Relaxed structures: amorphous SiO2/HfO2 with an oxide layer of 75% Ra and 25% Nd

Each slab has the added oxide between SiO2 below and HfO2 above. Learned potentials melted, quenched and relaxed it. DFT then relaxed only its middle, for up to 12 steps.

A slab (Hf24Nd2O105Ra6Si24), relaxed in r2SCAN:
161
Lattice="10.5 0 0 0 10.5 0 0 0 30" pbc="T T F"
O 3.771 7.743 5.322
O 9.585 5.311 5.426
O 9.465 2.635 5.548
O 9.933 0.17 5.6
O 1.26 6.575 5.599
O 5.697 9.625 5.603
O 1.648 9.165 5.7
O 7.476 1.032 5.963
Si 2.315 7.725 6.018
O 9.752 8.157 5.979
O 6.062 6.858 6.093
Si 5.131 8.196 6.109
Si 10.224 6.617 6.164
Si 9.016 1.282 6.316
O 4.958 1.707 6.299
Si 0.182 9.459 6.316
Si 6.038 0.501 6.426
Si 9.757 3.975 6.354
O 5.662 4.224 6.668
O 0.708 3.971 7.071
Si 4.71 3.021 7.237
O 3.136 3.356 7.265
Si 5.891 5.716 7.267
O 8.655 4.036 7.542
O 2.402 7.455 7.628
O 9.818 6.382 7.735
O 4.741 8.423 7.68
O 9.345 1.273 7.937
O 0.458 9.829 7.892
O 6.136 0.165 7.985
Si 1.774 3.389 8.136
O 4.539 5.926 8.159
O 7.151 5.95 8.256
Si 8.667 5.42 8.376
Si 3.788 7.325 8.435
O 1.317 1.88 8.567
Si 0.189 0.711 8.726
O 5.104 2.772 8.782
O 1.662 4.402 9.393
Si 6.304 10.294 9.595
O 8.94 5.033 9.893
O 3.548 7.485 9.995
O 7.695 9.441 9.993
O 4.997 9.565 10.247
O 10.422 0.513 10.251
O 6.32 1.203 10.396
Si 5.643 2.663 10.358
O 2.276 9.652 10.583
Si 1.237 4.574 10.937
Si 3.692 8.827 10.914
O 6.712 3.572 11.211
Si 0.874 10.112 11.196
O 4.311 2.96 11.278
Si 9.109 5.727 11.328
O 8.433 7.197 11.292
Si 8.564 8.835 11.289
O 0.253 5.786 11.432
O 0.681 3.151 11.5
O 10.26 8.959 11.521
O 2.6 4.953 11.707
O 1.156 0.646 12.408
Si 3.565 3.853 12.402
O 3.773 8.454 12.439
O 8.532 4.801 12.503
O 8.01 9.47 12.627
Si 7.493 3.516 12.699
Si 1.124 2.249 12.786
O 8.062 2.11 13.153
O 2.628 2.768 13.188
O 4.269 4.861 13.462
Nd 9.501 0.243 13.941
Ra 1.898 7.073 13.933
Ra 6.015 8.329 13.94
O 6.561 4.018 13.985
O 0.225 2.285 14.08
Si 5.195 4.475 14.783
O 0.855 9.466 14.783
O 5.058 10.14 15.497
O 4.489 3.302 15.587
O 8.15 10.238 15.58
O 5.428 5.724 15.784
Ra 6.677 1.857 16.005
Ra 1.928 2.629 16.043
O 1.205 5.341 16.071
O 3.013 8.189 16.312
O 6.974 7.775 16.356
O 9.916 8.185 16.68
Hf 1.181 9.268 16.686
Hf 4.451 9.377 17.113
O 0.068 0.413 17.232
Hf 8.18 9.09 17.161
O 2.83 0.167 17.312
O 8.089 4.972 17.261
Nd 10.133 6.026 17.472
Hf 6.592 6.16 17.533
Ra 3.148 5.835 17.835
O 6.407 10.186 17.817
O 5.115 7.593 18.426
O 1.294 7.81 18.454
O 8.248 1.85 18.705
O 8.035 7.311 18.688
O 1.414 2.255 18.769
O 4.829 1.859 18.905
O 5.719 4.727 19.048
Hf 10.093 1.024 19.07
Hf 2.925 0.864 19.25
O 8.859 9.858 19.239
Hf 6.67 0.822 19.447
O 0.332 4.853 19.427
O 4.031 9.748 19.466
O 1.224 10.291 19.9
O 3.109 4.472 20.14
Ra 8.266 4.352 20.157
Hf 4.793 3.414 20.281
Hf 1.34 8.347 20.32
Hf 1.359 3.52 20.402
Hf 4.968 8.237 20.36
Hf 8.204 8.34 20.416
O 6.559 9.657 20.565
O 10.223 2.186 20.823
O 3.086 2.035 20.911
O 6.47 2.257 20.905
O 6.618 7.125 20.948
O 3.104 7.479 20.855
O 10.065 7.552 20.88
O 4.842 3.349 22.544
O 8.34 3.35 22.547
O 1.336 3.35 22.55
O 1.341 8.601 22.56
O 4.843 8.602 22.56
O 8.344 8.604 22.561
O 1.34 0.823 22.747
O 4.841 0.822 22.747
O 1.342 6.075 22.748
O 4.842 6.075 22.743
O 8.341 6.078 22.749
O 8.341 0.823 22.755
Hf 3.091 1.939 23.03
Hf 6.59 1.938 23.032
Hf 10.09 1.941 23.036
Hf 3.092 7.192 23.041
Hf 6.591 7.193 23.04
Hf 10.092 7.193 23.042
Hf 1.34 4.604 24.134
Hf 4.841 4.602 24.129
Hf 8.339 4.602 24.132
Hf 1.34 9.857 24.143
Hf 4.84 9.857 24.144
Hf 8.341 9.855 24.147
O 3.092 3.311 24.5
O 6.589 3.308 24.501
O 10.087 3.31 24.507
O 3.091 8.563 24.514
O 6.592 8.56 24.516
O 10.094 8.563 24.517
O 3.09 0.506 24.565
O 6.587 0.504 24.568
O 10.092 0.506 24.569
O 6.588 5.75 24.561
O 3.092 5.751 24.562
O 10.09 5.751 24.562

A slab (Hf24Nd2O105Ra6Si24), relaxed in r2SCAN:
161
Lattice="10.5 0 0 0 10.5 0 0 0 30" pbc="T T F"
O 0.125 0.099 5.28
O 0.422 7.996 5.337
O 2.744 9.601 5.487
O 8.546 9.056 5.583
O 8.246 1.367 5.704
Si 1.164 9.407 5.745
O 8.871 6.288 5.847
O 7.656 3.997 5.888
Si 9.131 0.048 5.986
Si 9.46 7.758 6.067
O 4.395 0.877 6.436
O 6.388 6.367 6.423
O 4.925 8.612 6.501
Si 7.702 5.45 6.623
Si 7.792 2.586 6.694
Si 3.871 9.848 6.671
O 3.899 6.18 7.144
O 3.931 3.467 7.248
Si 5.206 7.167 7.184
O 6.352 2.299 7.347
O 1.158 9.436 7.357
Si 4.771 2.083 7.479
O 9.299 10.493 7.616
O 9.624 7.905 7.703
O 8.867 2.793 7.905
Si 3.706 4.853 8.079
O 7.91 5.144 8.228
Si 10.282 9.322 8.163
O 3.472 9.816 8.259
O 5.641 7.363 8.749
O 2.251 5.004 8.778
O 4.45 1.598 8.993
Si 8.786 3.986 9.016
O 5.014 4.868 9.069
Si 3.37 0.471 9.382
O 10.283 4.539 9.444
O 1.84 1.032 9.482
O 0.046 9.591 9.731
Si 5.423 6.207 9.909
Si 1.202 5.048 10.021
Si 0.569 0.493 10.367
O 8.13 3.41 10.38
O 9.925 1.565 10.556
O 6.72 6.393 10.812
O 1.141 6.472 10.803
O 3.741 10.441 10.891
O 2.092 4.135 11.078
O 4.176 6.002 11.06
O 7.432 0.962 11.341
O 4.582 3.235 11.306
Si 8.557 2.12 11.351
Si 3.593 4.55 11.502
O 1.247 0.188 11.844
Si 2.832 0.201 12.2
Si 0.894 6.679 12.439
Si 6.753 6.951 12.35
O 8.065 7.915 12.431
O 0.078 8.097 12.543
Si 4.292 2.772 12.841
O 5.591 8.008 12.777
O 3.106 1.667 12.875
O 8.978 2.489 12.857
Nd 6.803 10.115 12.951
O 0.253 5.415 13.101
O 3.681 4.293 13.201
O 6.652 5.692 13.329
O 2.277 7.169 13.287
O 3.146 9.676 13.369
Si 9.294 8.241 13.506
O 5.521 2.243 13.708
O 8.883 9.768 13.926
Ra 0.293 1.189 14.349
Si 2.363 8.53 14.269
Nd 4.643 6.305 14.392
Ra 8.734 4.64 14.567
O 9.213 7.269 14.77
O 1.093 9.13 15.012
O 6.333 0.325 15.21
Si 5.747 1.828 15.307
O 3.442 8.041 15.363
O 6.681 2.965 15.959
O 6.052 6.904 16.032
O 4.362 1.883 16.159
O 1.717 2.988 16.358
O 4.011 5.083 16.467
Ra 8.303 8.635 16.647
Ra 1.561 6.753 17.085
Ra 4.619 9.678 17.12
Hf 3.5 3.398 17.289
O 8.957 2.406 17.452
O 10.134 4.991 17.668
Hf 0.35 3.066 17.833
Hf 5.556 6.134 17.768
Hf 7.061 2.968 17.967
O 7.39 5.103 18.005
O 3.92 7.335 18.296
O 6.589 7.854 18.346
O 0.864 1.237 18.632
O 5.176 3.909 18.64
O 2.186 4.1 18.694
O 6.414 1.162 18.779
O 3.64 0.889 19.119
O 9.088 7.391 19.204
Hf 9.061 5.168 19.401
O 1.646 7.785 19.552
O 10.309 3.488 19.815
Ra 8.943 0.938 19.922
O 7.697 3.521 19.937
Hf 1.899 0.632 20.212
O 5.363 6.277 20.17
Hf 3.586 7.638 20.245
Hf 6.997 7.764 20.255
Hf 5.121 0.665 20.377
O 5.465 9.135 20.361
Hf 1.507 4.35 20.576
Hf 10.429 7.932 20.6
O 0.383 9.873 20.615
Hf 5.991 4.325 20.691
O 0.114 5.848 20.666
O 2.271 2.462 21.03
O 2.84 5.863 21.01
O 7.726 5.891 20.983
O 8.209 9.181 21.007
O 3.041 9.567 20.98
O 5.597 2.448 21.109
O 4.26 0.709 22.598
O 9.512 0.71 22.61
O 4.26 4.216 22.603
O 9.511 4.213 22.611
O 4.259 7.708 22.6
O 9.512 7.707 22.61
O 1.733 0.709 22.796
O 6.984 0.71 22.8
O 1.73 4.213 22.79
O 6.985 4.211 22.8
O 1.729 7.706 22.796
O 6.984 7.71 22.802
Hf 2.849 2.462 23.078
Hf 8.102 2.46 23.09
Hf 2.85 5.96 23.082
Hf 8.102 5.962 23.094
Hf 2.848 9.458 23.08
Hf 8.1 9.46 23.092
Hf 0.267 0.708 24.191
Hf 5.51 0.709 24.184
Hf 0.268 4.209 24.191
Hf 5.514 4.21 24.188
Hf 0.265 7.707 24.194
Hf 5.509 7.71 24.188
O 1.414 2.462 24.607
O 4.217 2.461 24.552
O 6.658 2.46 24.611
O 9.472 2.46 24.565
O 1.414 5.955 24.614
O 4.216 5.969 24.561
O 6.657 5.958 24.616
O 9.469 5.966 24.57
O 1.415 9.457 24.613
O 4.217 9.461 24.553
O 6.659 9.46 24.616
O 9.473 9.461 24.563

A slab (Hf24Nd2O105Ra6Si24), relaxed in r2SCAN:
161
Lattice="10.5 0 0 0 10.5 0 0 0 30" pbc="T T F"
O 7.008 1.477 5.297
O 7.602 4.289 5.33
O 7.91 9.407 5.383
O 3.692 1.853 5.498
O 3.615 4.779 5.598
O 8.846 6.849 5.556
O 2.352 7.379 5.673
O 5.194 10.15 5.701
O 0.074 8.82 5.906
Si 6.789 10.482 5.942
O 2.514 9.981 5.999
Si 7.038 2.917 6.067
Si 9.007 8.393 6.108
Si 7.943 5.652 6.203
Si 3.836 0.393 6.251
Si 3.943 3.288 6.252
Si 2.973 6.073 6.42
Si 1.629 8.667 6.394
O 6.534 6.389 6.515
O 5.534 3.272 6.608
O 8.116 2.613 7.233
O 1.665 5.462 7.172
O 4.109 6.675 7.426
O 2.869 3.189 7.482
O 8.678 5.124 7.567
O 6.96 10.434 7.562
O 8.649 8.45 7.707
O 0.127 3.354 7.785
Si 5.672 6.67 7.846
O 3.984 0.674 7.857
Si 1.584 4.051 7.95
O 1.655 8.47 8.02
Si 9.042 3.619 8.081
O 6.181 8.06 8.542
Si 7.398 9.168 8.483
O 5.913 5.393 8.814
Si 3.366 0.705 9.349
O 1.896 1.445 9.465
O 8.296 3.76 9.516
O 1.581 4.483 9.511
Si 2.014 8.5 9.642
O 3.128 9.682 9.841
Si 7.017 4.758 9.862
O 7.83 9.696 9.9
O 9.642 1.24 9.988
O 4.506 1.456 10.242
O 2.659 7.214 10.445
O 0.593 8.81 10.354
Si 0.673 1.453 10.578
O 6.073 3.704 10.695
Si 8.4 0.442 10.755
O 7.646 5.955 10.756
Si 0.965 4.487 11.007
O 7.117 1.363 11.088
Si 5.684 2.15 11.136
O 10.097 5.286 11.266
O 0.759 2.899 11.357
O 0.98 0.357 11.688
Si 8.894 6.257 11.845
Si 10.468 9.276 11.811
Si 3.034 6.446 11.88
O 2.134 5.054 11.965
O 9.502 7.76 11.975
O 9.091 10.216 12.023
O 4.527 6.039 12.161
O 5.132 2.377 12.609
Nd 6.061 4.638 13.098
O 2.51 7.307 13.152
O 8.188 5.858 13.253
O 0.696 9.12 13.286
Ra 2.643 1.996 13.441
Si 2.03 8.568 14.053
O 3.289 9.603 14.302
Ra 9.079 8.098 14.831
O 5.88 3.758 15.075
O 10.443 4.561 15.284
O 6.669 9.389 15.265
O 1.418 8.225 15.5
O 0.965 2.082 15.567
Hf 4.846 8.966 15.685
Si 0.083 3.281 16.228
Ra 6.804 1.502 16.405
Ra 7.728 5.121 16.473
O 4.628 7.217 16.475
Ra 1.869 5.898 16.553
O 9.12 2.813 16.88
Ra 1.805 0.018 17.008
O 4.524 10.363 17.035
O 9.64 6.92 17.127
O 0.71 3.787 17.693
O 5.998 4.738 18.766
Nd 4.636 6.825 18.847
O 5.759 1.655 18.929
O 3.253 4.846 18.937
O 3.15 8.795 18.913
O 5.828 8.777 18.928
O 0.471 1.34 18.981
O 8.43 1.385 18.997
O 3.233 1.605 19.035
Hf 9.771 3.108 19.024
O 8.789 5.027 19.035
Hf 9.659 7.064 19.036
O 0.473 8.792 18.956
O 8.454 8.73 19.079
Hf 4.587 10.345 19.27
Hf 4.618 3.304 19.433
Hf 9.752 10.308 19.609
O 0.903 6.532 19.907
O 0.8 3.429 20.42
Hf 1.881 1.579 20.535
Hf 7.278 5.036 20.48
Hf 1.944 8.573 20.469
Hf 7.06 8.57 20.549
Hf 7.114 1.583 20.58
Hf 2.059 5.038 20.556
O 6.131 6.738 20.572
O 5.965 10.384 20.815
O 8.561 3.218 20.91
O 5.992 3.341 20.898
O 3.307 3.283 21.036
O 8.592 6.835 20.955
O 3.202 6.851 20.969
O 0.75 10.31 20.968
O 3.273 10.301 20.959
O 8.461 10.341 21.103
O 2.123 1.57 22.665
O 7.373 1.552 22.665
O 2.124 5.064 22.659
O 7.373 5.053 22.659
O 2.123 8.572 22.662
O 7.373 8.556 22.663
O 4.652 1.561 22.858
O 9.902 1.563 22.861
O 4.652 5.061 22.855
O 9.902 5.06 22.861
O 4.652 8.564 22.857
O 9.9 8.565 22.862
Hf 3.537 3.311 23.144
Hf 8.788 3.31 23.146
Hf 3.54 6.812 23.14
Hf 8.79 6.81 23.146
Hf 3.536 10.313 23.147
Hf 8.786 10.312 23.149
Hf 6.122 1.556 24.249
Hf 0.878 5.063 24.247
Hf 6.125 5.056 24.245
Hf 0.875 8.566 24.249
Hf 6.123 8.556 24.248
Hf 0.873 1.565 24.252
O 2.171 3.319 24.62
O 7.417 3.304 24.617
O 2.173 6.816 24.613
O 7.422 6.8 24.618
O 2.168 10.317 24.622
O 7.417 10.301 24.623
O 4.976 3.309 24.672
O 10.227 3.315 24.677
O 4.98 6.809 24.669
O 10.233 6.815 24.672
O 4.975 10.309 24.675
O 10.226 10.318 24.678

A slab (Hf24Nd2O105Ra6Si24), relaxed in r2SCAN:
161
Lattice="10.5 0 0 0 10.5 0 0 0 30" pbc="T T F"
O 0.666 5.363 5.229
O 9.705 2.914 5.311
O 2.442 7.147 5.599
O 10.183 0.298 5.738
O 4.953 0.424 5.67
O 7.594 1.298 5.75
O 0.193 8.203 5.836
O 2.316 9.972 5.836
Si 10.303 4.247 6.045
Si 9.18 1.547 6.088
O 4.221 5.457 6.078
Si 0.956 6.766 6.053
O 5.508 2.968 6.205
O 6.653 5.391 6.343
O 4.506 8.368 6.298
Si 0.749 9.684 6.301
Si 6.073 1.426 6.352
Si 3.874 9.891 6.373
O 9.153 5.271 6.504
Si 3.725 6.947 6.535
Si 5.353 4.503 6.722
Si 7.882 5.614 7.348
O 0.578 3.699 7.366
O 9.308 1.839 7.686
O 0.909 6.389 7.652
O 6.154 0.969 7.918
O 0.769 9.697 7.935
O 3.804 10.355 7.937
O 7.91 7.113 7.999
O 3.369 6.848 8.131
O 5.13 4.514 8.343
Si 10.492 2.656 8.462
O 7.689 4.542 8.569
O 1.204 1.643 8.84
Si 2.011 6.292 8.838
Si 4.909 0.551 8.887
Si 1.153 0.074 9.28
O 2.282 4.87 9.431
O 4.25 1.89 9.55
Si 7.556 7.069 9.612
O 9.799 3.322 9.754
Si 8.49 4.215 9.894
O 6.16 6.604 10.095
O 1.624 7.299 10.097
O 8.953 5.785 10.173
O 5.413 10.155 10.198
O 2.473 0.127 10.265
Nd 4.356 4.881 10.297
O 0.007 10.252 10.407
Si 3.167 1.556 10.754
O 8.373 7.951 10.759
O 7.485 3.806 11.061
O 2.474 2.839 11.312
Si 9.069 6.685 11.567
Si 5.488 0.201 11.744
Si 1.649 6.94 11.695
Si 10.281 0.208 11.931
O 6.876 1.019 11.869
O 4.185 1.122 12.002
O 9.51 1.662 12.046
O 0.041 6.692 12.136
O 2.678 5.829 12.156
Si 7.104 4.504 12.493
O 1.927 8.32 12.505
O 5.548 4.843 12.575
O 8.043 5.933 12.592
O 8.998 9.924 12.649
Si 8.214 0.921 12.749
O 1.009 0.162 13.011
O 5.419 9.763 13.103
Ra 3.237 3.591 13.635
O 7.612 3.551 13.648
Si 1.636 9.303 13.728
O 8.041 1.135 14.314
O 3.094 9.624 14.382
Ra 6.377 7.129 14.534
Si 4.599 10.233 14.493
O 4.482 1.252 14.993
O 0.719 8.848 14.964
Hf 7.776 2.888 15.516
O 5.305 9.362 15.66
Nd 9.574 10.467 15.738
O 9.755 2.945 15.881
O 5.757 3.188 16.144
O 7.6 4.973 16.079
O 8.037 8.809 16.154
O 2.477 2.941 16.359
O 7.735 1.138 16.77
O 5.064 6.275 16.798
Hf 4.22 2.032 16.948
Ra 3.042 8.237 16.916
Hf 0.707 2.891 17.21
Ra 9.441 6.656 17.234
Hf 6.657 9.919 17.242
Hf 6.059 4.745 17.393
O 0.3 0.911 17.482
O 3.005 0.396 17.675
O 5.509 0.965 18.067
O 0.559 4.712 18.083
O 4.591 3.601 18.444
O 5.11 9.006 18.469
O 0.878 9.043 18.619
O 7.684 4.441 18.701
O 7.894 9.695 18.804
Hf 1.653 0.462 19.056
O 0.924 2.481 19.317
O 6.848 6.937 19.737
Hf 4.803 0.028 19.79
Ra 8.421 1.716 19.911
O 1.561 6.458 19.926
O 3.303 1.436 20.043
Hf 0.978 4.476 20.042
O 9.345 7.05 20.103
Ra 4.272 6.872 20.291
Hf 4.497 3.037 20.432
Hf 7.857 5.369 20.383
Hf 0.695 8.175 20.387
Hf 7.875 8.559 20.38
O 5.86 1.603 20.519
O 2.473 9.465 20.647
O 2.815 4.26 20.887
O 9.636 4.39 20.888
O 6.054 4.498 20.942
O 9.649 9.566 20.939
O 6.103 9.437 20.977
O 0.88 2.972 22.581
O 4.383 2.97 22.577
O 7.881 2.974 22.576
O 0.888 8.223 22.563
O 4.383 8.221 22.574
O 7.882 8.224 22.567
O 4.387 0.249 22.773
O 0.886 0.253 22.76
O 7.884 0.251 22.767
O 0.888 5.498 22.766
O 4.386 5.497 22.767
O 7.886 5.501 22.764
Hf 9.635 9.638 23.046
Hf 2.636 4.382 23.06
Hf 6.136 4.384 23.055
Hf 9.634 4.386 23.061
Hf 2.635 9.635 23.052
Hf 6.136 9.636 23.057
Hf 0.888 6.975 24.149
Hf 0.884 1.717 24.161
Hf 4.386 1.721 24.162
Hf 7.886 1.722 24.16
Hf 4.387 6.968 24.157
Hf 7.887 6.973 24.152
O 2.635 3.014 24.536
O 6.133 3.015 24.531
O 9.629 3.018 24.538
O 2.63 8.267 24.527
O 6.139 8.264 24.529
O 9.637 8.269 24.517
O 2.632 0.572 24.581
O 6.138 0.572 24.588
O 9.637 0.574 24.578
O 2.638 5.824 24.582
O 6.136 5.822 24.58
O 9.637 5.829 24.58

A slab (Hf24Nd2O105Ra6Si24), relaxed in r2SCAN:
161
Lattice="10.5 0 0 0 10.5 0 0 0 30" pbc="T T F"
O 9.567 7.525 5.088
O 6.724 8.22 5.067
O 1.742 6.793 5.544
O 4.538 7.1 5.588
Si 8.147 7.855 5.856
Si 5.357 8.448 6.005
Si 0.199 6.823 6.066
O 7.968 3.675 6.237
O 10.166 5.298 6.316
Si 3.17 6.574 6.316
O 4.016 9.436 6.347
O 6.979 1.038 6.529
O 5.403 3.307 6.517
O 3.407 5.007 6.568
O 8.493 9.266 6.638
O 7.877 6.436 6.701
Si 6.842 2.643 6.864
Si 8.683 5.002 6.922
Si 7.304 10.127 7.35
O 6.141 8.973 7.362
Si 4.506 4.257 7.483
O 0.11 7.643 7.468
O 3.148 7.397 7.721
Si 3.329 9.028 7.795
O 1.824 9.548 8.045
O 5.345 5.358 8.397
O 6.963 2.756 8.474
O 3.683 3.305 8.494
O 8.854 4.557 8.495
Si 0.592 8.653 8.632
O 7.638 0.006 8.876
O 9.391 1.949 9.122
O 4.172 9.455 9.111
O 10.077 9.801 9.115
Si 9.072 0.423 9.604
Si 9.125 3.468 9.633
O 0.97 7.722 9.889
Si 5.153 5.815 9.984
Si 6.596 2.484 10.116
Si 3.702 3.528 10.087
O 4.739 7.32 10.171
O 5.175 3.062 10.489
O 3.771 5.078 10.458
Si 4.222 8.758 10.545
O 10.291 4.006 10.629
O 7.874 3.289 10.674
O 2.561 2.747 10.893
O 6.493 5.603 10.863
O 6.474 1.157 11.091
O 9.178 0.426 11.219
O 2.79 9.026 11.256
Si 1.517 7.992 11.394
O 5.37 9.404 11.448
O 2.239 6.672 11.977
Si 5.482 0.364 12.113
O 1.204 0.885 12.112
Si 2.534 1.808 12.2
Si 9.928 4.044 12.216
O 3.967 1.032 12.314
Si 7.035 5.402 12.415
O 0.377 8.474 12.386
Si 10.075 0.958 12.47
O 8.75 5.167 12.459
O 9.692 2.534 12.745
O 0.658 4.647 13.084
O 7.085 6.885 13.144
O 6.353 4.23 13.172
Si 3.071 6.614 13.375
O 4.385 7.525 13.35
O 2.344 2.621 13.616
O 3.285 5.005 13.614
O 5.996 10.462 13.593
Nd 9.485 7.25 13.697
O 9.819 0.152 13.809
Si 1.941 4.174 13.998
Hf 6.042 8.429 14.129
O 2.083 7.113 14.554
O 7.965 8.687 14.763
Ra 2.153 9.953 14.783
Ra 5.678 2.726 15.068
O 1.542 4.427 15.526
Hf 8.859 10.344 15.65
O 10.117 6.956 15.816
O 5.264 8.257 15.936
O 7.712 1.311 16.235
O 3.859 0.823 16.295
Hf 1.46 6.41 16.417
O 0.164 0.253 16.459
O 6.224 4.648 16.811
O 2.091 8.314 17.038
O 3.381 6.03 17.214
O 8.435 9.539 17.429
Ra 0.615 2.827 17.53
Ra 7.927 6.935 17.591
Hf 4.105 7.978 17.552
Hf 4.855 4.825 18.09
O 0.608 5.601 18.147
Hf 3.954 1.021 18.168
Hf 7.829 0.907 18.3
O 3.821 3.071 18.257
Nd 0.561 9.656 18.535
O 8.709 2.583 18.601
O 5.324 6.858 18.718
O 4.434 9.554 18.744
O 2.088 0.831 18.802
O 5.985 1.001 19.157
O 9.181 0.099 19.645
O 9.635 7.836 19.708
O 1.982 7.928 19.789
O 5.622 4.587 19.893
Hf 0.58 6.529 19.889
O 7.005 8.45 20.419
Hf 5.611 9.916 20.65
Hf 5.642 6.536 20.84
Ra 3.213 3.317 20.999
Ra 7.757 3.295 20.987
O 4.423 8.31 21.105
Hf 8.881 9.285 21.074
O 3.771 0.219 21.42
O 0.522 5.453 21.436
Hf 2.544 8.93 21.442
O 0.526 9.646 21.354
O 7.366 0.229 21.518
O 3.938 5.744 21.543
O 7.371 5.841 21.512
O 2.178 1.955 23.11
O 5.689 1.956 23.107
O 9.183 1.962 23.107
O 2.186 7.204 23.102
O 5.681 7.207 23.104
O 9.181 7.209 23.101
O 2.183 4.675 23.298
O 5.682 4.677 23.294
O 9.182 4.682 23.302
O 2.181 9.927 23.299
O 5.682 9.929 23.303
O 9.181 9.932 23.298
Hf 0.431 0.547 23.591
Hf 3.931 0.541 23.59
Hf 7.432 0.547 23.591
Hf 0.434 5.793 23.584
Hf 3.933 5.793 23.585
Hf 7.431 5.795 23.584
Hf 2.181 3.208 24.692
Hf 5.683 3.209 24.689
Hf 9.182 3.209 24.693
Hf 2.181 8.455 24.688
Hf 5.681 8.456 24.691
Hf 9.181 8.459 24.686
O 0.429 1.913 25.067
O 3.934 1.912 25.059
O 7.436 1.914 25.067
O 0.433 4.356 25.116
O 3.933 4.354 25.115
O 7.43 4.357 25.113
O 0.434 7.163 25.056
O 3.932 7.16 25.06
O 7.431 7.163 25.059
O 0.43 9.604 25.115
O 3.928 9.603 25.118
O 7.432 9.605 25.116

A slab (Hf24Nd2O105Ra6Si24), relaxed in r2SCAN:
161
Lattice="10.5 0 0 0 10.5 0 0 0 30" pbc="T T F"
O 8.241 4.316 5.204
O 5.349 4.508 5.336
O 0.232 5.026 5.323
O 10.277 2.437 5.725
O 2.716 5.594 5.737
O 0.695 7.567 5.793
Si 9.689 3.949 5.909
Si 6.854 4.629 6.018
O 0.072 10.287 5.972
Si 1.188 6.043 6.14
O 8.18 1.117 6.165
O 2.595 9.152 6.152
Si 3.985 4.705 6.262
O 5.634 1.477 6.385
Si 9.772 1.103 6.523
O 3.477 3.138 6.5
O 6.851 6.189 6.528
Si 0.996 9.025 6.46
O 5.046 8.304 6.965
Si 7.044 1.832 7.08
Si 4.295 1.884 7.197
O 6.988 3.467 7.17
Si 3.743 9.258 7.301
O 3.729 0.395 7.515
O 9.613 4.097 7.536
O 4.532 5.652 7.512
Si 5.669 6.847 7.467
O 0.929 5.877 7.751
O 0.747 9.041 8.07
O 9.845 1.242 8.175
O 7.288 1.22 8.576
O 4.702 2.615 8.582
Si 10.188 5.199 8.575
O 3.22 8.6 8.694
O 8.946 6.193 8.859
O 6.398 7.083 8.893
Si 8.691 1.558 9.305
Si 1.66 8.68 9.339
Si 7.887 7.027 9.749
O 2.976 1.247 9.914
O 8.892 3.113 9.867
O 0.431 4.907 10.024
O 1.421 7.285 10.041
Si 4.332 2.118 10.101
O 8.19 8.467 10.235
O 1.589 9.73 10.549
O 8.418 1.048 10.846
O 5.384 1.207 10.937
Ra 4.699 7.901 10.891
Si 1.255 5.958 10.964
O 3.891 3.286 11.085
O 7.653 6.074 11.075
Si 2.29 0.542 11.187
O 2.809 5.576 11.27
Si 8.489 2.636 11.406
O 5.317 5.361 11.575
O 1.295 1.546 11.921
O 7.26 3.559 11.91
Si 3.918 4.604 11.982
Si 6.861 5.134 12.132
O 3.445 0.057 12.244
Si 5.097 0.425 12.387
O 0.599 6.361 12.36
O 5.814 9.517 12.41
O 9.53 2.532 12.604
Si 0.033 1.291 12.938
O 10.116 10.277 12.926
Ra 8.28 8.503 12.981
O 3.857 4.505 13.55
O 6.934 5.683 13.623
O 5.407 1.309 13.692
Si 0.556 6.091 14.036
O 0.218 4.568 14.316
O 0.559 1.56 14.468
O 9.975 7.157 14.566
O 1.991 6.458 14.774
Ra 1.468 9.273 14.809
Nd 4.914 6.244 14.972
O 8.49 1.594 15.222
Hf 6.608 0.962 15.314
O 6.734 9.625 15.444
Ra 2.271 3.432 15.502
Si 10.012 1.478 15.78
O 3.765 7.957 15.98
Ra 8.765 4.986 16.091
O 10.468 0.197 16.628
O 3.787 5.211 16.625
O 10.371 2.759 16.678
O 6.253 5.978 16.779
Hf 2.384 6.749 16.921
O 5.858 1.581 17.027
O 1.048 8.239 17.158
O 0.864 5.446 17.544
Ra 5.571 8.887 17.812
Hf 5.197 5.367 18.344
O 3.603 6.845 18.635
O 3.933 3.604 18.744
Hf 10.448 8.863 18.665
O 4.083 0.433 18.834
Nd 10.478 1.699 18.768
O 9.083 7.194 18.797
O 8.994 10.376 18.79
Hf 5.281 2.068 18.908
O 9.371 3.847 18.98
O 6.486 3.894 19.053
Hf 10.448 5.63 19.288
O 1.234 10.18 19.412
O 6.295 6.562 19.524
O 0.975 7.455 19.79
O 6.844 1.654 20.09
O 1.736 2.102 20.118
O 6.758 9.071 20.278
Hf 2.864 0.282 20.372
Hf 8.01 3.526 20.381
O 1.498 5.097 20.417
Hf 7.824 7.336 20.448
Hf 8.019 0.037 20.514
Hf 2.899 3.663 20.504
Hf 2.797 7.037 20.484
O 9.227 1.912 20.904
O 4.159 1.976 20.949
O 8.919 5.447 20.912
O 3.595 8.876 20.876
O 4.03 5.412 20.961
O 9.283 8.887 20.97
O 2.78 0.157 22.591
O 8.03 0.16 22.593
O 2.782 3.664 22.592
O 8.031 3.657 22.593
O 2.78 7.159 22.592
O 8.03 7.161 22.592
O 0.057 0.157 22.789
O 5.31 0.159 22.789
O 0.061 3.658 22.788
O 5.309 3.659 22.79
O 0.059 7.154 22.789
O 5.309 7.16 22.788
Hf 4.198 1.908 23.073
Hf 9.446 1.909 23.075
Hf 4.196 5.409 23.075
Hf 9.446 5.406 23.076
Hf 4.196 8.91 23.074
Hf 9.445 8.906 23.075
Hf 1.532 0.156 24.176
Hf 6.784 0.158 24.18
Hf 1.533 3.658 24.179
Hf 6.783 3.658 24.179
Hf 1.533 7.155 24.179
Hf 6.782 7.159 24.178
O 2.83 1.91 24.544
O 8.077 5.409 24.547
O 2.83 8.908 24.549
O 0.388 1.908 24.602
O 5.638 1.908 24.604
O 8.08 1.911 24.55
O 0.386 5.406 24.605
O 2.829 5.411 24.551
O 5.636 5.41 24.602
O 0.389 8.906 24.599
O 5.638 8.911 24.602
O 8.081 8.909 24.551
